Relaxed surfaces of Co2Al3 (P-3m1)

Miller indices refer to the conventional cell with roughly a = 4.0 Å, c = 4.8 Å. A slab's termination, or an adsorbate's site, needn't be the most stable one. Unless it was free, the lattice is the bulk crystal's, which may come from another functional.

A (0001) slab (9 Al and 6 Co atoms, net moment 2.3 μB), relaxed in r2SCAN:
15
Lattice="3.9937 0 0 -1.9969 3.4587 0 0 0 27.144" pbc="T T F"
Al 0 2.306 7.074
Co 1.997 1.153 8.027
Al 0 0 8.62
Co 0 2.306 9.455
Al 1.997 1.153 10.416
Al 0 2.306 11.886
Co 1.997 1.153 12.853
Al 0 0 13.572
Co 0 2.306 14.291
Al 1.997 1.153 15.258
Al 0 2.306 16.728
Co 1.997 1.153 17.689
Al 0 0 18.524
Co 0 2.306 19.117
Al 1.997 1.153 20.07

A (10-10) slab (9 Al and 6 Co atoms, net moment 0.5 μB), relaxed in r2SCAN with the first 5 atoms held:
15
Lattice="3.9937 0 0 0 4.8442 0 0 0 23.2432" pbc="T T F"
Al 1.997 0 10.469
Co 0 0.689 11.622
Al 0 3.126 11.622
Al 1.997 1.718 12.774
Co 1.997 4.155 12.774
Al 0 0.435 7.096
Al 1.997 3.105 8.148
Co 1.997 0.693 8.174
Co 0 4.152 9.265
Al 0 1.735 9.379
Al 0 0.049 13.881
Al 1.997 3.143 15.042
Co 1.997 0.662 15.22
Co 0 4.25 16.112
Al 0 1.82 16.158

A (01-11) slab (12 Al and 8 Co atoms, net moment 5.8 μB), relaxed in r2SCAN:
20
Lattice="3.9937 0 0 -1.9969 5.9522 0 0 0 24.2214" pbc="T T F"
Al 1.997 3.442 7.288
Al 0 0.388 7.467
Co 0 4.973 7.47
Co 1.997 1.239 8.4
Al 0 2.794 8.831
Al 0 5.273 9.915
Co 0 0.771 10.089
Al 1.997 2.059 10.676
Co 0 3.269 11.256
Al 1.997 4.747 11.634
Al 0 1.282 12.588
Co 1.997 2.76 12.965
Al 0 3.97 13.545
Co 1.997 5.259 14.132
Al 1.997 0.757 14.306
Al 1.997 3.235 15.391
Co 0 4.79 15.821
Co 1.997 1.057 16.751
Al 1.997 5.642 16.754
Al 0 2.587 16.933

A (11-20) slab (18 Al and 12 Co atoms, net moment 1.1 μB), relaxed in r2SCAN:
30
Lattice="4.8442 0 0 0 6.9174 0 0 0 24.0044" pbc="T T F"
Al 0 0 6.954
Al 1.811 2.268 7.033
Co 4.245 2.366 7.047
Co 0.6 4.552 7.047
Al 3.034 4.65 7.033
Al 3.154 1.129 9.034
Co 0.718 1.167 8.957
Al 1.69 5.788 9.034
Co 4.126 5.75 8.957
Al 0 3.459 9.077
Al 0 0 10.972
Al 1.718 2.312 11.005
Co 4.155 2.294 11.02
Co 0.689 4.624 11.02
Al 3.126 4.606 11.005
Al 3.126 1.147 12.999
Co 0.689 1.165 12.984
Al 0 3.459 13.032
Al 1.718 5.77 12.999
Co 4.155 5.753 12.984
Al 0 0 14.928
Al 1.69 2.33 14.971
Co 4.126 2.291 15.047
Co 0.718 4.626 15.047
Al 3.154 4.588 14.971
Co 0.6 1.093 16.957
Al 3.034 1.191 16.972
Al 1.811 5.726 16.972
Co 4.245 5.824 16.957
Al 0 3.459 17.051

A (01-12) slab (18 Al and 12 Co atoms, net moment 0.6 μB), relaxed in r2SCAN:
30
Lattice="3.9937 0 0 0 8.4449 0 0 0 24.1342" pbc="T T F"
Co 0 4.278 7.024
Al 1.997 0.013 7.096
Al 1.997 5.614 7.11
Co 0 6.949 7.172
Al 1.997 2.891 7.302
Al 0 2.886 9.046
Co 1.997 7.085 9.037
Co 1.997 1.356 9.144
Al 0 8.411 9.106
Al 0 5.596 9.169
Co 0 1.478 10.965
Al 1.997 5.703 11.011
Al 1.997 2.838 11.066
Al 1.997 8.402 11.148
Co 0 4.184 11.167
Al 0 0.097 12.986
Co 1.997 4.315 12.967
Al 0 2.796 13.123
Al 0 5.662 13.068
Co 1.997 7.021 13.169
Al 1.997 0.089 15.028
Al 1.997 2.904 14.965
Co 0 7.143 14.99
Co 0 1.414 15.097
Al 1.997 5.614 15.088
Al 0 5.609 16.832
Al 0 0.041 17.038
Co 1.997 1.55 16.962
Al 0 2.885 17.025
Co 1.997 4.222 17.11
